Relaxed structures: Fm-3m Al(111) on P-3m1 MgBe2N2(0001)

1 cell of Al(111) on 1 of MgBe2N2(0001), with [1-10] along [11-20]; the film is strained by +4.4% and +4.4% in the plane and −3.3% along its normal. The learned potential PET-MAD placed the film on the substrate, for up to three pairs of terminations. DFT then relaxed up to 6 Å on each side of the interface, with the rest of the substrate held and the rest of the film rigid, and the same atoms of each slab alone.

The interface (6 Al, 8 Be, 4 Mg and 8 N atoms), relaxed in r2SCAN+rVV10:
26
Lattice="2.9372 0 0 -1.4686 2.5437 0 0 0 44.8" pbc="T T F"
Be 1.471 0.849 6.522
N 0.002 1.696 6.869
Mg 0.005 0.002 8.316
N 1.473 0.849 9.718
Be 0.003 1.697 10.19
Be 1.469 0.848 11.481
N 0 1.696 11.96
Mg 0 0 13.357
N 1.469 0.848 14.754
Be 0 1.696 15.233
Be 1.469 0.848 16.534
N 0 1.696 17.014
Mg 0 0 18.41
N 1.469 0.848 19.807
Be 0 1.696 20.286
Be 1.468 0.848 21.582
N 0 1.696 22.059
Mg 2.936 0.001 23.462
N 1.467 0.849 24.879
Be -0.003 1.698 25.322
Al 1.461 0.853 27.171
Al 0.001 0 29.468
Al 0.021 1.685 31.709
Al 1.49 0.837 33.931
Al -1.446 2.531 36.144
Al 0.018 1.68 38.399

The slab of P-3m1 MgBe2N2(0001) alone (8 Be, 4 Mg and 8 N atoms), relaxed in r2SCAN+rVV10:
20
Lattice="2.9372 0 0 -1.4686 2.5437 0 0 0 32" pbc="T T F"
Be 1.471 0.849 6.639
N 0.002 1.696 6.987
Mg 0.005 0.002 8.434
N 1.473 0.849 9.835
Be 0.003 1.697 10.307
Be 1.469 0.848 11.599
N 0 1.696 12.078
Mg 0 0 13.475
N 1.469 0.848 14.871
Be 0 1.696 15.351
Be 1.469 0.848 16.652
N 0 1.696 17.131
Mg 0 0 18.528
N 1.469 0.848 19.925
Be 0 1.696 20.404
Be 1.469 0.848 21.699
N 0 1.696 22.176
Mg 0 0 23.579
N 1.469 0.848 25.029
Be 0 1.696 25.374

The strained slab of Fm-3m Al(111) alone (6 Al atoms), relaxed in r2SCAN+rVV10:
6
Lattice="2.9372 0 0 -1.4686 2.5437 0 0 0 25.6" pbc="T T F"
Al 1.471 0.853 7.221
Al 0.005 0.002 9.476
Al 0.004 1.698 11.689
Al 1.473 0.85 13.91
Al -1.463 2.543 16.123
Al 0.002 1.693 18.379
